Relaxed structures from a DFT study of interstitial Cl in amorphous In-Ga oxide (In:Ga = 3:1)

They can include metastable forms and reference structures, such as a clean host or a free molecule. Learned potentials proposed many of the starting structures, and made any amorphous part.

A periodic cell (ClGa18In54O108, charge -1), relaxed in r2SCAN:
181
Lattice="13.2629 0 0 0 13.2629 0 0 0 13.2629" pbc="T T T"
Ga 2.031 3.412 0.035
O 4.323 10.219 0.067
O 1.495 1.404 0.186
O 9.353 5.676 0.32
O 9.061 0.978 0.523
O 4.66 7.697 0.519
O 10.654 8.775 0.507
Ga 7.321 1.477 0.576
O 4.127 12.848 0.794
O 0.531 4.203 0.904
In 11.661 5.104 0.987
O 7.701 8.993 1.037
O 12.338 11.713 1.002
In 7.488 4.768 1.133
In 2.549 10.782 1.126
O 9.472 11.315 1.128
O 1 9.255 1.184
In 10.387 2.19 1.501
In 3.972 6.034 1.551
In 9.272 7.552 1.616
In 5.528 9.273 1.644
O 2.905 2.948 1.72
O 1.924 6.647 1.65
O 6.35 11.385 1.655
O 5.546 4.705 1.875
In 11.192 10.194 1.997
O 6.523 1.388 2.245
O 8.675 3.465 2.301
O 1.56 12.275 2.263
In 1.735 1.298 2.37
O 11.51 3.584 2.406
O 10.855 6.391 2.451
In 8.117 10.657 2.649
In 5.266 12.964 2.607
In 4.648 3.099 2.834
In 1.305 4.671 2.777
O 7.947 6.285 2.763
In 0.557 7.85 2.816
Ga 13.02 12.308 2.925
O 13.011 0.89 2.959
O 3.586 10.279 2.993
O 4.634 7.582 3.146
O 9.637 9.184 3.13
O 3.509 0.628 3.419
O 10.086 1.394 3.441
O 11.297 11.803 3.399
O 3.338 4.86 3.52
In 9.697 5.062 3.589
O 12.446 9.245 3.562
O 6.62 9.345 3.587
O 0.153 6.06 3.821
In 7.902 2.193 3.899
O 0.974 3.03 4.028
In 6.566 7.177 4.011
Ga 3.517 8.697 4.148
In 2.72 11.994 4.088
O 8.428 12.1 4.118
Ga 10.049 12.925 4.131
In 12.119 2.365 4.206
O 1.694 8.625 4.399
O 5.756 2.586 4.481
O 5.586 12.055 4.473
O 0.595 11.675 4.633
In 10.779 8.746 4.845
O 8.363 4.001 4.996
O 11.085 4.111 4.953
Ga 5.941 10.317 5.028
O 5.767 5.466 5.055
O 10.049 6.72 5.136
Ga 3.922 5.348 5.182
Ga 0.326 9.89 5.208
In 12.215 5.819 5.582
O 4.443 9.403 5.596
O 10.904 0.138 5.704
O 8.279 1.153 5.658
O 3.452 7.011 5.8
O 2.715 1.478 6.03
O 6.957 7.705 5.996
In 7.093 12.737 5.956
In 1.448 3.166 6.11
Ga 6.958 4.558 6.093
O 12.588 7.841 6.059
O 11.942 10.36 6.067
O 2.98 11.865 6.074
In 4.743 2.008 6.202
O 12.716 2.349 6.268
O 3.586 3.999 6.411
In 1.446 7.44 6.489
O 9.515 9.251 6.467
O 6.962 10.678 6.492
O 0.922 5.27 6.574
In 9.875 4.005 6.67
In 8.829 7.203 6.806
O 1.366 9.538 6.811
In 12.322 12.296 6.775
O 5.493 0.3 7.021
In 5.115 7.787 6.993
Ga 2.433 0.048 7.056
Ga 9.663 0.65 7.065
O 6.256 3.289 7.251
O 8.208 5.204 7.342
O 11.239 5.352 7.44
Ga 8.562 10.512 7.539
O 8.635 12.432 7.5
In 3.082 10.419 7.562
O 0.673 0.094 7.709
O 9.43 2.375 7.863
In 11.534 9.339 7.915
O 5.381 6.092 8.143
O 11.183 0.256 8.271
In 12.628 1.903 8.278
O 1.207 3.091 8.313
O 4.684 9.359 8.314
In 4.563 4.152 8.361
O 10.111 7.609 8.45
Ga 1.281 5.111 8.496
O 1.935 6.936 8.474
O 3.099 12.443 8.579
O 4.054 2.06 8.706
O 12.571 11.141 8.663
O 7.561 9.122 8.785
In 7.678 3.024 8.899
O 9.912 10.412 8.925
Ga 11.598 6.375 8.952
In 4.991 0.117 9.055
O 12.573 7.999 9.124
O 6.406 11.8 9.344
O 12.989 5.154 9.433
Ga 6.053 10.005 9.416
In 1.005 12.169 9.538
O 2.898 4.609 9.649
O 2.019 10.237 9.582
Ga 8.892 8.211 9.714
O 6.724 1.341 9.846
In 10.96 12.006 9.889
In 2.443 2.505 10.008
O 6.039 4.033 10.013
In 6.227 6.135 10.045
O 8.21 6.469 10.009
In 1.217 8.235 9.982
O 12.181 2.167 10.266
O 1.721 0.642 10.635
O 8.912 3.491 10.578
In 7.665 12.893 10.694
O 11.047 6.247 10.765
O 4.422 6.689 10.901
O 9.66 0.19 10.967
O 5.277 9.484 11.009
O 12.785 12.547 11.064
In 3.338 10.584 11.21
O 4.375 12.427 11.167
In 10.388 2.226 11.294
Ga 3.017 5.56 11.263
O 1.362 6.395 11.332
O 9.447 8.531 11.388
In 5.817 2.496 11.498
In 12.913 4.922 11.482
In 9.313 5.339 11.514
O 1.118 3.338 11.598
O 3.798 2.235 11.746
O 13.21 9.009 11.708
O 2.665 8.622 11.762
In 0.052 1.306 11.867
In 11.402 7.996 11.942
O 10.786 11.028 11.891
Ga 4.473 8.156 12.039
O 7.504 11.244 11.951
In 3.047 0.333 12.415
O 6.519 0.554 12.447
O 11.165 3.997 12.383
In 13.049 10.951 12.462
O 1.871 11.549 12.487
Cl 6.818 6.392 12.562
In 8.927 9.983 12.77
In 5.7 11.838 12.896
O 11.498 1.268 12.998
O 3.233 4.878 12.958
O 12.58 6.562 13.048
O 7.05 3.138 13.069
In 1.225 7.637 13.088
In 10.437 12.704 13.131

A periodic cell (ClGa18In54O108, charge -1), relaxed in HSE06:
181
Lattice="13.2629 0 0 0 13.2629 0 0 0 13.2629" pbc="T T T"
Ga 2.013 3.417 0.054
O 4.278 10.341 0.101
O 1.528 1.414 0.166
O 9.239 5.694 0.268
O 9.124 1.079 0.387
O 4.574 7.8 0.531
O 10.623 8.779 0.502
Ga 7.36 1.478 0.568
O 4.272 13.092 0.762
O 0.543 4.229 0.919
In 11.723 5.072 1.014
O 7.697 9.016 1.021
O 12.329 11.681 0.969
In 7.466 4.775 1.127
In 2.46 10.664 1.124
O 9.465 11.341 1.112
O 0.949 9.184 1.182
In 10.376 2.202 1.515
In 3.965 6.1 1.537
In 9.239 7.552 1.589
In 5.514 9.336 1.629
O 1.924 6.638 1.65
O 6.336 11.392 1.66
O 2.859 2.944 1.787
O 5.514 4.755 1.868
In 11.188 10.193 1.982
O 1.564 12.203 2.223
In 1.809 1.177 2.305
O 6.724 1.27 2.274
O 8.687 3.491 2.305
O 11.576 3.523 2.383
O 10.788 6.333 2.382
In 8.113 10.659 2.629
In 5.297 13.009 2.624
In 1.312 4.653 2.798
O 7.929 6.298 2.766
In 0.557 7.835 2.837
In 4.576 3.241 2.89
O 3.573 10.219 2.971
Ga 13.057 12.275 2.975
O 13.143 0.855 3.064
O 9.632 9.191 3.105
O 4.629 7.545 3.161
O 3.482 0.504 3.433
O 10.137 1.375 3.428
O 11.319 11.805 3.375
O 12.423 9.222 3.54
O 3.317 4.899 3.575
In 9.661 5.088 3.6
O 6.613 9.333 3.561
O 0.086 6.037 3.744
In 7.906 2.199 3.885
In 6.547 7.175 4.007
O 0.931 3.121 4.12
In 2.725 11.896 4.075
O 8.468 12.049 4.118
Ga 10.062 12.912 4.126
In 12.157 2.384 4.202
Ga 3.53 8.67 4.156
O 5.698 2.521 4.416
O 1.715 8.572 4.403
O 5.625 12.039 4.456
O 0.639 11.55 4.595
In 10.767 8.796 4.827
O 11.078 4.144 4.928
O 8.353 3.998 4.993
Ga 5.964 10.304 5.014
O 5.774 5.444 5.054
O 10.082 6.771 5.11
Ga 3.931 5.361 5.235
Ga 0.323 9.797 5.25
In 12.233 5.85 5.546
O 8.289 1.128 5.603
O 4.478 9.379 5.578
O 10.897 0.093 5.714
O 3.479 7.009 5.876
In 7.095 12.732 5.932
O 6.968 7.679 5.988
O 12.684 7.865 5.977
O 2.717 1.505 6.06
Ga 6.986 4.593 6.116
O 11.957 10.349 6.098
O 2.992 11.85 6.066
In 4.744 2.029 6.201
In 1.423 3.168 6.153
O 12.666 2.376 6.3
O 3.604 4 6.44
O 9.53 9.268 6.473
O 6.979 10.674 6.479
O 0.93 5.282 6.599
In 1.48 7.43 6.55
In 9.906 4.027 6.657
In 8.863 7.228 6.777
O 1.423 9.515 6.827
In 12.291 12.281 6.817
Ga 2.424 0.036 7.019
O 5.514 0.329 6.998
Ga 9.653 0.655 7.042
In 5.153 7.796 7.019
O 6.28 3.309 7.252
O 8.259 5.248 7.31
O 11.244 5.416 7.399
Ga 8.556 10.536 7.541
O 8.607 12.459 7.484
In 3.096 10.435 7.581
O 0.667 0.074 7.685
O 9.41 2.394 7.81
In 11.49 9.375 7.952
O 5.405 6.098 8.179
O 11.17 0.268 8.269
In 12.615 1.893 8.291
O 1.188 3.083 8.336
O 4.702 9.377 8.303
In 4.583 4.153 8.372
Ga 1.264 5.11 8.519
O 1.915 6.932 8.531
O 10.078 7.625 8.467
O 3.102 12.46 8.556
O 4.072 2.069 8.707
O 12.569 11.152 8.682
O 7.557 9.136 8.829
In 7.688 2.982 8.905
Ga 11.593 6.397 8.94
O 9.914 10.487 8.894
In 5.001 0.124 9.019
O 12.576 8.01 9.064
O 12.958 5.15 9.432
Ga 6.042 10.011 9.449
O 6.388 11.805 9.358
In 1.02 12.177 9.526
O 2.895 4.595 9.642
O 2.026 10.255 9.612
Ga 8.847 8.159 9.741
O 6.725 1.326 9.834
In 10.962 12.037 9.895
In 2.458 2.498 9.999
O 6.061 4.008 10.017
In 1.192 8.257 9.996
In 6.209 6.096 10.096
O 8.187 6.437 10.079
O 12.163 2.158 10.274
O 1.728 0.647 10.627
O 8.932 3.449 10.583
In 7.668 12.884 10.692
O 11.032 6.262 10.754
O 9.654 0.187 10.937
O 4.383 6.655 10.899
O 5.227 9.472 11.019
O 12.804 12.55 11.043
O 4.363 12.424 11.174
In 10.389 2.188 11.341
Ga 2.98 5.526 11.265
O 1.339 6.379 11.335
In 3.326 10.59 11.264
O 9.457 8.583 11.368
In 5.828 2.474 11.497
In 12.892 4.912 11.469
In 9.341 5.289 11.508
O 1.112 3.344 11.605
O 3.815 2.237 11.706
O 13.171 8.997 11.698
In 0.072 1.305 11.846
O 2.633 8.616 11.784
O 10.781 11.062 11.881
In 11.371 7.983 11.966
Ga 4.441 8.12 12.013
O 7.468 11.245 11.951
In 3.075 0.35 12.4
O 6.589 0.573 12.414
O 11.157 4.009 12.401
In 13.028 10.951 12.421
O 1.846 11.537 12.511
Cl 6.701 6.445 12.597
In 8.913 10.011 12.759
In 5.697 11.908 12.914
O 11.556 1.25 12.995
O 3.216 4.869 12.967
O 12.557 6.542 13.04
O 6.989 3.139 13.107
In 1.197 7.591 13.088
In 10.488 12.706 13.153
